Relaxed structures: P4mm PbTiO3(100) on P-4m2 Si3Ge(210) [diamond structure (310)]

6 cells of PbTiO3(100) on 2 of Si3Ge(210), with [011] along [001]; the film is strained by +3.1% and −4.5% in the plane and +0.7% along its normal. The learned potential PET-MAD placed the film on the substrate, for up to three pairs of terminations. DFT then relaxed up to 6 Å on each side of the interface, with the rest of the substrate held and the rest of the film rigid, and the same atoms of each slab alone.

The interface (26 Ge, 12 H, 90 O, 30 Pb, 78 Si and 30 Ti atoms), relaxed in r2SCAN+rVV10:
266
Lattice="5.496 0 0 0 17.2986 0 0 0 56" pbc="T T F"
H 2.479 3.709 6.794
H 2.479 12.359 6.794
H 4.026 5.462 7.226
H 4.026 14.111 7.226
H 0.542 6.645 7.681
H 0.542 15.294 7.681
H 1.049 2.549 7.764
H 1.049 11.198 7.764
H 4.925 0.759 7.875
Si 2.993 4.599 7.864
H 4.925 9.408 7.875
Si 2.993 13.249 7.864
H 3.539 8.232 8.565
H 3.539 16.881 8.565
Ge 0.106 1.829 8.718
Ge 0.106 10.479 8.718
Si 1.391 6.06 8.76
Si 1.391 14.709 8.76
Si 4.093 3.449 9.592
Si 4.093 12.098 9.592
Si 2.689 7.753 9.687
Si 2.689 16.402 9.687
Si 1.395 0.883 10.48
Ge 0 5.164 10.472
Si 1.395 9.532 10.48
Ge 0 13.814 10.472
Si 2.749 2.6 11.332
Si 2.749 11.25 11.332
Si 4.098 6.901 11.354
Si 4.098 15.55 11.354
Ge 5.485 0.002 12.201
Si 1.411 4.33 12.206
Ge 5.485 8.652 12.201
Si 1.411 12.979 12.206
Si 4.085 1.734 13.067
Si 2.752 6.053 13.08
Si 4.085 10.383 13.067
Si 2.752 14.702 13.08
Ge 0 3.46 13.934
Si 1.401 7.784 13.934
Ge 0 12.109 13.934
Si 1.401 16.434 13.934
Si 2.748 0.865 14.799
Si 4.095 5.19 14.799
Si 2.748 9.514 14.799
Si 4.095 13.839 14.799
Si 1.401 2.595 15.664
Ge 0 6.919 15.664
Si 1.401 11.244 15.664
Ge 0 15.569 15.664
Si 4.095 0 16.529
Si 2.748 4.325 16.529
Si 4.095 8.649 16.529
Si 2.748 12.974 16.529
Ge 0 1.73 17.394
Si 1.401 6.054 17.394
Ge 0 10.379 17.394
Si 1.401 14.704 17.394
Si 4.095 3.46 18.259
Si 2.748 7.784 18.259
Si 4.095 12.109 18.259
Si 2.748 16.434 18.259
Si 1.401 0.865 19.124
Ge 0 5.19 19.124
Si 1.401 9.514 19.124
Ge 0 13.839 19.124
Si 2.748 2.595 19.989
Si 4.095 6.919 19.989
Si 2.748 11.244 19.989
Si 4.095 15.569 19.989
Ge 0 0 20.854
Si 1.401 4.325 20.854
Ge 0 8.649 20.854
Si 1.401 12.974 20.854
Si 4.095 1.73 21.719
Si 2.748 6.054 21.719
Si 4.095 10.379 21.719
Si 2.748 14.704 21.719
Ge 0 3.46 22.584
Si 1.401 7.784 22.584
Ge 0 12.109 22.584
Si 1.401 16.434 22.584
Si 2.748 0.865 23.448
Si 4.095 5.19 23.448
Si 2.748 9.514 23.448
Si 4.095 13.839 23.448
Si 1.401 2.595 24.313
Ge 0 6.919 24.313
Si 1.401 11.244 24.313
Ge 0 15.569 24.313
Si 2.717 4.356 25.148
Si 4.103 0.003 25.177
Si 4.098 8.633 25.211
Si 2.764 12.972 25.188
Ge 5.463 1.767 26.044
Si 1.36 14.694 26.013
Si 1.414 6.082 26.088
Ge 0.041 10.345 26.071
Si 2.707 16.387 26.836
Si 4.008 3.511 26.89
Si 4.198 12.135 26.888
Si 2.827 7.779 27.022
Si 1.336 0.761 27.719
Ge 5.452 5.234 27.783
Si 1.53 9.585 27.819
Ge 5.489 13.934 27.839
Si 2.578 2.599 28.587
Si 2.794 11.439 28.614
Si 3.739 15.372 28.675
Si 4.082 6.864 28.825
Si 1.882 13.544 29.303
Ge 5.265 17.213 29.326
Ge 5.464 8.739 29.411
Si 0.738 3.794 29.509
Si 4.499 2.137 29.846
Si 4.388 10.757 30.168
O 1.186 4.441 30.998
O 1.498 13.577 30.954
O 0.75 8.018 31.052
O 4.197 2.1 31.527
Ti 4.782 6.518 31.527
O 3.9 4.869 31.646
O 3.696 10.339 31.649
O 1.499 1.778 31.661
Ti 2.649 3.382 31.696
O 1.09 10.712 31.727
Ti 0.118 12.393 31.68
O 4.15 13.571 31.681
Ti 0.277 0.415 31.778
O 3.482 7.652 31.801
Ti 2.167 9.195 31.805
Ti 2.925 15.076 31.789
O 1.395 16.276 31.913
O 4.087 16.413 31.903
O 5.421 6.263 33.432
O 2.619 3.389 33.545
Pb 5.288 3.785 33.528
Pb 2.842 0.669 33.613
O 2.215 9.023 33.618
Pb 5.157 9.503 33.647
O 5.268 12.026 33.598
O 2.623 14.727 33.629
O 5.361 0.501 33.692
Pb 2.844 12.297 33.656
Pb 0.019 15.204 33.747
Pb 2.429 6.426 33.783
O 1.212 4.796 35.527
O 3.999 4.811 35.48
O 3.892 7.668 35.495
O 3.832 10.551 35.455
O 4.001 16.302 35.54
Ti 5.417 0.739 35.591
O 3.978 1.945 35.581
O 1.278 1.951 35.594
Ti 2.587 3.522 35.584
Ti 5.278 6.417 35.563
O 1.193 7.631 35.611
Ti 2.497 9.285 35.601
O 1.063 10.527 35.587
Ti 5.412 12.203 35.594
O 1.224 13.435 35.584
O 3.92 13.405 35.605
Ti 2.666 15.069 35.616
O 1.24 16.32 35.562
O 5.299 0.415 37.544
Pb 2.638 0.88 37.543
O 2.551 3.298 37.544
Pb 5.386 3.764 37.543
O 5.299 6.181 37.544
Pb 2.638 6.647 37.543
O 2.551 9.064 37.544
Pb 5.386 9.53 37.543
O 5.299 11.947 37.544
Pb 2.638 12.413 37.543
O 2.551 14.83 37.544
Pb 5.386 15.296 37.543
Ti 5.347 0.718 39.503
O 1.22 1.879 39.505
O 3.917 1.888 39.504
Ti 2.599 3.601 39.503
O 1.169 4.771 39.504
O 3.968 4.762 39.505
Ti 5.347 6.484 39.503
O 1.22 7.645 39.505
O 3.917 7.654 39.504
Ti 2.599 9.367 39.503
O 1.169 10.537 39.504
O 3.968 10.528 39.505
Ti 5.347 12.25 39.503
O 1.22 13.412 39.505
O 3.917 13.42 39.504
Ti 2.599 15.133 39.503
O 1.169 16.303 39.504
O 3.968 16.295 39.505
O 5.299 0.415 41.467
Pb 2.638 0.88 41.467
O 2.551 3.298 41.467
Pb 5.386 3.764 41.467
O 5.299 6.181 41.467
Pb 2.638 6.647 41.467
O 2.551 9.064 41.467
Pb 5.386 9.53 41.467
O 5.299 11.947 41.467
Pb 2.638 12.413 41.467
O 2.551 14.83 41.467
Pb 5.386 15.296 41.467
Ti 5.347 0.718 43.426
O 1.22 1.879 43.428
O 3.917 1.888 43.427
Ti 2.599 3.601 43.426
O 1.169 4.771 43.427
O 3.968 4.762 43.428
Ti 5.347 6.484 43.426
O 1.22 7.645 43.428
O 3.917 7.654 43.427
Ti 2.599 9.367 43.426
O 1.169 10.537 43.427
O 3.968 10.528 43.428
Ti 5.347 12.25 43.426
O 1.22 13.412 43.428
O 3.917 13.42 43.427
Ti 2.599 15.133 43.426
O 1.169 16.303 43.427
O 3.968 16.295 43.428
Pb 2.599 0.893 45.348
Pb 5.346 3.776 45.348
Pb 2.599 6.659 45.348
Pb 5.346 9.542 45.348
Pb 2.599 12.425 45.348
Pb 5.346 15.308 45.348
O 5.319 0.407 45.37
O 2.571 3.291 45.37
O 5.319 6.174 45.37
O 2.571 9.057 45.37
O 5.319 11.94 45.37
O 2.571 14.823 45.37
Ti 5.337 0.709 47.385
O 1.254 1.877 47.367
O 3.901 1.877 47.366
Ti 2.588 3.592 47.385
O 1.153 4.76 47.366
O 4.002 4.76 47.367
Ti 5.337 6.475 47.385
O 1.254 7.643 47.367
O 3.901 7.643 47.366
Ti 2.588 9.358 47.385
O 1.153 10.526 47.366
O 4.002 10.526 47.367
Ti 5.337 12.241 47.385
O 1.254 13.409 47.367
O 3.901 13.409 47.366
Ti 2.588 15.124 47.385
O 1.153 16.292 47.366
O 4.002 16.292 47.367
O 5.32 0.42 49.238
Pb 2.597 1.053 49.213
O 2.572 3.303 49.238
Pb 5.345 3.936 49.213
O 5.32 6.187 49.238
Pb 2.597 6.819 49.213
O 2.572 9.07 49.238
Pb 5.345 9.702 49.213
O 5.32 11.953 49.238
Pb 2.597 12.585 49.213
O 2.572 14.836 49.238
Pb 5.345 15.468 49.213

The strained slab of P4mm PbTiO3(100) alone (90 O, 30 Pb and 30 Ti atoms), relaxed in r2SCAN+rVV10:
150
Lattice="5.496 0 0 0 17.2986 0 0 0 30.72" pbc="T T F"
O 1.2 1.89 6.58
O 3.945 1.889 6.585
O 1.194 4.772 6.585
O 3.946 4.772 6.581
O 1.198 7.655 6.582
O 3.941 7.655 6.585
O 1.194 10.538 6.583
O 3.946 10.538 6.581
O 1.201 13.421 6.581
O 3.944 13.421 6.584
O 1.199 16.305 6.585
O 3.949 16.305 6.581
Ti 5.322 0.702 6.713
Ti 2.572 3.586 6.713
Ti 5.32 6.467 6.714
Ti 2.573 9.351 6.713
Ti 5.324 12.235 6.713
Ti 2.577 15.116 6.714
Pb 2.578 0.789 8.388
Pb 5.324 3.673 8.393
Pb 2.576 6.556 8.391
Pb 5.325 9.438 8.388
Pb 2.58 12.322 8.392
Pb 5.329 15.206 8.391
O 5.319 0.456 8.53
O 2.569 3.338 8.529
O 5.316 6.221 8.53
O 2.568 9.105 8.53
O 5.317 11.988 8.529
O 2.571 14.87 8.53
Ti 5.33 0.732 10.526
O 1.205 1.911 10.49
O 3.928 1.908 10.502
Ti 2.581 3.614 10.526
O 1.178 4.79 10.502
O 3.953 4.792 10.489
Ti 5.329 6.498 10.527
O 1.204 7.676 10.49
O 3.926 7.674 10.502
Ti 2.582 9.381 10.526
O 1.178 10.557 10.503
O 3.953 10.559 10.49
Ti 5.33 12.264 10.526
O 1.205 13.443 10.489
O 3.927 13.44 10.503
Ti 2.583 15.147 10.526
O 1.18 16.323 10.502
O 3.954 16.326 10.49
O 5.288 0.42 12.449
Pb 2.627 0.886 12.448
O 2.54 3.303 12.449
Pb 5.375 3.769 12.448
O 5.288 6.186 12.449
Pb 2.627 6.652 12.448
O 2.54 9.069 12.449
Pb 5.375 9.535 12.448
O 5.288 11.952 12.449
Pb 2.627 12.418 12.448
O 2.54 14.835 12.449
Pb 5.375 15.301 12.448
Ti 5.336 0.723 14.408
O 1.209 1.884 14.41
O 3.907 1.893 14.409
Ti 2.588 3.606 14.408
O 1.159 4.776 14.409
O 3.957 4.768 14.41
Ti 5.336 6.489 14.408
O 1.209 7.651 14.41
O 3.907 7.659 14.409
Ti 2.588 9.372 14.408
O 1.159 10.543 14.409
O 3.957 10.534 14.41
Ti 5.336 12.255 14.408
O 1.209 13.417 14.41
O 3.907 13.426 14.409
Ti 2.588 15.139 14.408
O 1.159 16.309 14.409
O 3.957 16.3 14.41
O 5.288 0.42 16.372
Pb 2.627 0.886 16.372
O 2.54 3.303 16.372
Pb 5.375 3.769 16.372
O 5.288 6.186 16.372
Pb 2.627 6.652 16.372
O 2.54 9.069 16.372
Pb 5.375 9.535 16.372
O 5.288 11.952 16.372
Pb 2.627 12.418 16.372
O 2.54 14.835 16.372
Pb 5.375 15.301 16.372
Ti 5.336 0.723 18.331
O 1.209 1.884 18.333
O 3.907 1.893 18.332
Ti 2.588 3.606 18.331
O 1.159 4.776 18.332
O 3.957 4.768 18.333
Ti 5.336 6.489 18.331
O 1.209 7.651 18.333
O 3.907 7.659 18.332
Ti 2.588 9.372 18.331
O 1.159 10.543 18.332
O 3.957 10.534 18.333
Ti 5.336 12.255 18.331
O 1.209 13.417 18.333
O 3.907 13.426 18.332
Ti 2.588 15.139 18.331
O 1.159 16.309 18.332
O 3.957 16.3 18.333
O 5.309 0.413 20.275
Pb 2.588 0.898 20.253
O 2.561 3.296 20.275
Pb 5.336 3.781 20.253
O 5.309 6.179 20.275
Pb 2.588 6.664 20.253
O 2.561 9.062 20.275
Pb 5.336 9.547 20.253
O 5.309 11.945 20.275
Pb 2.588 12.43 20.253
O 2.561 14.828 20.275
Pb 5.336 15.314 20.253
Ti 5.326 0.714 22.29
O 1.244 1.882 22.272
O 3.891 1.882 22.271
Ti 2.578 3.597 22.29
O 1.143 4.765 22.271
O 3.992 4.765 22.272
Ti 5.326 6.48 22.29
O 1.244 7.648 22.272
O 3.891 7.648 22.271
Ti 2.578 9.363 22.29
O 1.143 10.531 22.271
O 3.992 10.531 22.272
Ti 5.326 12.246 22.29
O 1.244 13.414 22.272
O 3.891 13.414 22.271
Ti 2.578 15.129 22.29
O 1.143 16.297 22.271
O 3.992 16.297 22.272
O 5.309 0.426 24.143
Pb 2.586 1.058 24.118
O 2.562 3.309 24.143
Pb 5.334 3.941 24.118
O 5.309 6.192 24.143
Pb 2.586 6.824 24.118
O 2.562 9.075 24.143
Pb 5.334 9.707 24.118
O 5.309 11.958 24.143
Pb 2.586 12.59 24.118
O 2.562 14.841 24.143
Pb 5.334 15.473 24.118

The interface (26 Ge, 12 H, 90 O, 30 Pb, 78 Si and 30 Ti atoms), relaxed in r2SCAN+rVV10:
266
Lattice="5.496 0 0 0 17.2986 0 0 0 57.6" pbc="T T F"
H 2.479 3.709 7.291
H 2.479 12.359 7.291
H 4.026 5.462 7.724
H 4.026 14.111 7.724
H 0.542 6.645 8.178
H 0.542 15.294 8.178
H 1.049 2.549 8.262
H 1.049 11.198 8.262
H 4.925 0.759 8.373
Si 2.993 4.599 8.361
H 4.925 9.408 8.373
Si 2.993 13.249 8.361
H 3.539 8.232 9.063
H 3.539 16.881 9.063
Ge 0.106 1.829 9.215
Ge 0.106 10.479 9.215
Si 1.391 6.06 9.257
Si 1.391 14.709 9.257
Si 4.093 3.449 10.09
Si 4.093 12.098 10.09
Si 2.689 7.753 10.185
Si 2.689 16.402 10.185
Si 1.395 0.883 10.977
Ge 0 5.164 10.969
Si 1.395 9.532 10.977
Ge 0 13.814 10.969
Si 2.749 2.6 11.829
Si 2.749 11.25 11.829
Si 4.098 6.901 11.851
Si 4.098 15.55 11.851
Ge 5.485 0.002 12.698
Si 1.411 4.33 12.703
Ge 5.485 8.652 12.698
Si 1.411 12.979 12.703
Si 4.085 1.734 13.564
Si 2.752 6.053 13.577
Si 4.085 10.383 13.564
Si 2.752 14.702 13.577
Ge 0 3.46 14.432
Si 1.401 7.784 14.432
Ge 0 12.109 14.432
Si 1.401 16.434 14.432
Si 2.748 0.865 15.297
Si 4.095 5.19 15.297
Si 2.748 9.514 15.297
Si 4.095 13.839 15.297
Si 1.401 2.595 16.161
Ge 0 6.919 16.161
Si 1.401 11.244 16.161
Ge 0 15.569 16.161
Si 4.095 0 17.026
Si 2.748 4.325 17.026
Si 4.095 8.649 17.026
Si 2.748 12.974 17.026
Ge 0 1.73 17.891
Si 1.401 6.054 17.891
Ge 0 10.379 17.891
Si 1.401 14.704 17.891
Si 4.095 3.46 18.756
Si 2.748 7.784 18.756
Si 4.095 12.109 18.756
Si 2.748 16.434 18.756
Si 1.401 0.865 19.621
Ge 0 5.19 19.621
Si 1.401 9.514 19.621
Ge 0 13.839 19.621
Si 2.748 2.595 20.486
Si 4.095 6.919 20.486
Si 2.748 11.244 20.486
Si 4.095 15.569 20.486
Ge 0 0 21.351
Si 1.401 4.325 21.351
Ge 0 8.649 21.351
Si 1.401 12.974 21.351
Si 4.095 1.73 22.216
Si 2.748 6.054 22.216
Si 4.095 10.379 22.216
Si 2.748 14.704 22.216
Ge 0 3.46 23.081
Si 1.401 7.784 23.081
Ge 0 12.109 23.081
Si 1.401 16.434 23.081
Si 2.748 0.865 23.946
Si 4.095 5.19 23.946
Si 2.748 9.514 23.946
Si 4.095 13.839 23.946
Si 1.401 2.595 24.811
Ge 0 6.919 24.811
Si 1.401 11.244 24.811
Ge 0 15.569 24.811
Si 2.705 12.991 25.635
Si 4.105 0 25.687
Si 2.711 4.342 25.662
Si 4.114 8.651 25.677
Ge 5.471 1.761 26.58
Si 1.387 6.058 26.587
Ge 0.012 10.401 26.552
Si 1.384 14.704 26.577
Si 4.062 12.175 27.35
Si 4.049 3.533 27.421
Si 2.851 7.708 27.417
Si 2.806 16.389 27.425
Si 1.51 9.432 28.195
Si 1.501 0.841 28.256
Ge 5.38 5.332 28.347
Ge 5.391 13.938 28.291
Si 2.663 11.288 29.058
Si 2.711 2.658 29.171
Si 3.812 6.852 29.431
Si 3.878 15.502 29.368
Ge 5.258 0.142 29.687
Ge 5.406 8.635 29.766
Si 0.755 3.75 29.887
Si 0.871 12.509 29.936
Si 4.734 10.85 30.013
Si 4.536 2.231 30.686
O 4.204 2.329 32.286
Pb 1.717 7.6 32.474
Pb 1.566 13.284 32.64
Pb 4.056 16.057 32.63
Pb 4.255 4.948 32.714
O 1.803 5.329 32.682
O 1.706 16.71 32.737
Pb 1.609 1.71 32.755
O 3.974 8.113 32.755
Pb 4.154 10.464 32.84
O 1.802 10.979 32.798
O 4.038 13.787 32.769
O 0.282 3.632 34.384
O 0.178 0.873 34.502
O 3.135 3.86 34.507
Ti 1.575 4.97 34.519
O 0.032 6.43 34.491
O 2.892 1.056 34.553
Ti 4.283 7.805 34.601
O 0.2 9.355 34.559
Ti 1.522 10.669 34.627
O 0.125 12.262 34.572
Ti 4.264 13.516 34.615
O 0.134 15.202 34.607
Ti 1.475 16.407 34.585
Ti 4.357 2.156 34.679
O 2.779 6.693 34.704
O 2.954 15.316 34.702
O 2.994 9.541 34.768
O 2.858 12.368 34.802
O 4.341 2.341 36.532
Pb 1.574 1.867 36.596
Pb 4.336 4.893 36.622
O 1.498 5.173 36.556
Pb 1.585 7.677 36.585
O 4.296 8.044 36.6
Pb 4.294 10.548 36.629
O 1.478 10.964 36.619
Pb 1.558 13.398 36.6
O 4.289 13.878 36.614
Pb 4.274 16.253 36.573
O 1.528 16.805 36.573
O 0.179 0.87 38.538
O 2.877 0.861 38.536
Ti 4.306 2.031 38.535
O 0.129 3.744 38.536
O 2.927 3.753 38.538
Ti 1.558 4.915 38.535
O 0.179 6.636 38.538
O 2.877 6.628 38.536
Ti 4.306 7.798 38.535
O 0.129 9.511 38.536
O 2.927 9.519 38.538
Ti 1.558 10.681 38.535
O 0.179 12.402 38.538
O 2.877 12.394 38.536
Ti 4.306 13.564 38.535
O 0.129 15.277 38.536
O 2.927 15.285 38.538
Ti 1.558 16.447 38.535
Pb 1.597 1.869 40.499
O 4.258 2.334 40.499
Pb 4.345 4.752 40.499
O 1.51 5.218 40.499
Pb 1.597 7.635 40.499
O 4.258 8.101 40.499
Pb 4.345 10.518 40.499
O 1.51 10.984 40.499
Pb 1.597 13.401 40.499
O 4.258 13.867 40.499
Pb 4.345 16.284 40.499
O 1.51 16.75 40.499
O 0.179 0.87 42.461
O 2.877 0.861 42.46
Ti 4.306 2.031 42.458
O 0.129 3.744 42.46
O 2.927 3.753 42.461
Ti 1.558 4.915 42.458
O 0.179 6.636 42.461
O 2.877 6.628 42.46
Ti 4.306 7.798 42.458
O 0.129 9.511 42.46
O 2.927 9.519 42.461
Ti 1.558 10.681 42.458
O 0.179 12.402 42.461
O 2.877 12.394 42.46
Ti 4.306 13.564 42.458
O 0.129 15.277 42.46
O 2.927 15.285 42.461
Ti 1.558 16.447 42.458
Pb 1.597 1.869 44.422
O 4.258 2.334 44.422
Pb 4.345 4.752 44.422
O 1.51 5.218 44.422
Pb 1.597 7.635 44.422
O 4.258 8.101 44.422
Pb 4.345 10.518 44.422
O 1.51 10.984 44.422
Pb 1.597 13.401 44.422
O 4.258 13.867 44.422
Pb 4.345 16.284 44.422
O 1.51 16.75 44.422
Ti 4.301 2.028 46.344
Ti 1.553 4.911 46.344
Ti 4.301 7.795 46.344
Ti 1.553 10.678 46.344
Ti 4.301 13.561 46.344
Ti 1.553 16.444 46.344
O 0.178 0.852 46.372
O 2.896 0.853 46.358
O 0.147 3.736 46.358
O 2.926 3.735 46.372
O 0.178 6.618 46.372
O 2.896 6.619 46.358
O 0.147 9.502 46.358
O 2.926 9.501 46.372
O 0.178 12.384 46.372
O 2.896 12.385 46.358
O 0.147 15.268 46.358
O 2.926 15.267 46.372
O 4.29 2.303 48.333
O 1.542 5.186 48.333
O 4.29 8.069 48.333
O 1.542 10.952 48.333
O 4.29 13.835 48.333
O 1.542 16.718 48.333
Pb 1.544 1.949 48.469
Pb 4.292 4.832 48.469
Pb 1.544 7.715 48.469
Pb 4.292 10.599 48.469
Pb 1.544 13.482 48.469
Pb 4.292 16.365 48.469
Ti 4.29 2.048 50.153
Ti 1.542 4.931 50.153
Ti 4.29 7.814 50.153
Ti 1.542 10.697 50.153
Ti 4.29 13.581 50.153
Ti 1.542 16.464 50.153
O 0.167 0.859 50.29
O 2.912 0.86 50.291
O 0.164 3.743 50.291
O 2.915 3.743 50.29
O 0.167 6.626 50.29
O 2.912 6.627 50.291
O 0.164 9.51 50.291
O 2.915 9.509 50.29
O 0.167 12.392 50.29
O 2.912 12.393 50.291
O 0.164 15.276 50.291
O 2.915 15.275 50.29

The strained slab of P4mm PbTiO3(100) alone (90 O, 30 Pb and 30 Ti atoms), relaxed in r2SCAN+rVV10:
150
Lattice="5.496 0 0 0 17.2986 0 0 0 30.72" pbc="T T F"
Pb 1.648 1.72 6.573
O 4.026 2.32 6.587
Pb 4.173 4.601 6.574
O 1.792 5.206 6.586
Pb 1.655 7.486 6.576
O 4.03 8.086 6.586
Pb 4.172 10.368 6.575
O 1.786 10.973 6.586
Pb 1.648 13.254 6.575
O 4.028 13.853 6.587
Pb 4.168 16.135 6.577
O 1.788 16.739 6.586
O 0.063 0.699 8.361
Ti 4.298 2.029 8.433
O 0.258 3.584 8.364
Ti 1.526 4.91 8.434
O 0.063 6.462 8.362
Ti 4.303 7.793 8.433
O 0.25 9.353 8.365
Ti 1.524 10.678 8.433
O 0.063 12.232 8.36
Ti 4.299 13.56 8.433
O 0.252 15.118 8.368
Ti 1.522 16.444 8.434
O 2.732 1.009 8.527
O 3.087 3.89 8.528
O 2.733 6.775 8.529
O 3.082 9.659 8.525
O 2.732 12.539 8.528
O 3.082 15.425 8.526
O 4.283 2.328 10.442
O 1.515 5.21 10.442
O 4.281 8.092 10.441
O 1.513 10.977 10.442
O 4.281 13.859 10.442
O 1.513 16.742 10.442
Pb 1.568 1.872 10.48
Pb 4.293 4.754 10.477
Pb 1.572 7.641 10.478
Pb 4.292 10.521 10.476
Pb 1.571 13.405 10.479
Pb 4.29 16.286 10.476
O 0.176 0.861 12.393
O 2.873 0.852 12.392
Ti 4.303 2.022 12.391
O 0.125 3.735 12.392
O 2.924 3.744 12.393
Ti 1.555 4.905 12.391
O 0.176 6.627 12.393
O 2.873 6.618 12.392
Ti 4.303 7.788 12.391
O 0.125 9.501 12.392
O 2.924 9.51 12.393
Ti 1.555 10.671 12.391
O 0.176 12.393 12.393
O 2.873 12.384 12.392
Ti 4.303 13.554 12.391
O 0.125 15.267 12.392
O 2.924 15.276 12.393
Ti 1.555 16.437 12.391
Pb 1.594 1.859 14.355
O 4.255 2.325 14.355
Pb 4.342 4.742 14.355
O 1.507 5.208 14.355
Pb 1.594 7.625 14.355
O 4.255 8.091 14.355
Pb 4.342 10.508 14.355
O 1.507 10.974 14.355
Pb 1.594 13.392 14.355
O 4.255 13.857 14.355
Pb 4.342 16.275 14.355
O 1.507 16.741 14.355
O 0.176 0.861 16.316
O 2.873 0.852 16.315
Ti 4.303 2.022 16.314
O 0.125 3.735 16.315
O 2.924 3.744 16.316
Ti 1.555 4.905 16.314
O 0.176 6.627 16.316
O 2.873 6.618 16.315
Ti 4.303 7.788 16.314
O 0.125 9.501 16.315
O 2.924 9.51 16.316
Ti 1.555 10.671 16.314
O 0.176 12.393 16.316
O 2.873 12.384 16.315
Ti 4.303 13.554 16.314
O 0.125 15.267 16.315
O 2.924 15.276 16.316
Ti 1.555 16.437 16.314
Pb 1.594 1.859 18.278
O 4.255 2.325 18.278
Pb 4.342 4.742 18.278
O 1.507 5.208 18.278
Pb 1.594 7.625 18.278
O 4.255 8.091 18.278
Pb 4.342 10.508 18.278
O 1.507 10.974 18.278
Pb 1.594 13.392 18.278
O 4.255 13.857 18.278
Pb 4.342 16.275 18.278
O 1.507 16.741 18.278
O 0.175 0.842 20.227
O 2.892 0.843 20.214
Ti 4.298 2.019 20.199
O 0.144 3.727 20.214
O 2.922 3.725 20.227
Ti 1.55 4.902 20.199
O 0.175 6.608 20.227
O 2.892 6.61 20.214
Ti 4.298 7.785 20.199
O 0.144 9.493 20.214
O 2.922 9.491 20.227
Ti 1.55 10.668 20.199
O 0.175 12.374 20.227
O 2.892 12.376 20.214
Ti 4.298 13.551 20.199
O 0.144 15.259 20.214
O 2.922 15.258 20.227
Ti 1.55 16.434 20.199
O 4.286 2.293 22.189
O 1.538 5.176 22.189
O 4.286 8.059 22.189
O 1.538 10.943 22.189
O 4.286 13.826 22.189
O 1.538 16.709 22.189
Pb 1.54 1.94 22.325
Pb 4.288 4.823 22.325
Pb 1.54 7.706 22.325
Pb 4.288 10.589 22.325
Pb 1.54 13.472 22.325
Pb 4.288 16.355 22.325
Ti 4.287 2.039 24.008
Ti 1.539 4.922 24.008
Ti 4.287 7.805 24.008
Ti 1.539 10.688 24.008
Ti 4.287 13.571 24.008
Ti 1.539 16.454 24.008
O 0.163 0.85 24.146
O 2.908 0.851 24.147
O 0.16 3.734 24.147
O 2.911 3.733 24.146
O 0.163 6.616 24.146
O 2.908 6.617 24.147
O 0.16 9.5 24.147
O 2.911 9.499 24.146
O 0.163 12.382 24.146
O 2.908 12.383 24.147
O 0.16 15.266 24.147
O 2.911 15.266 24.146
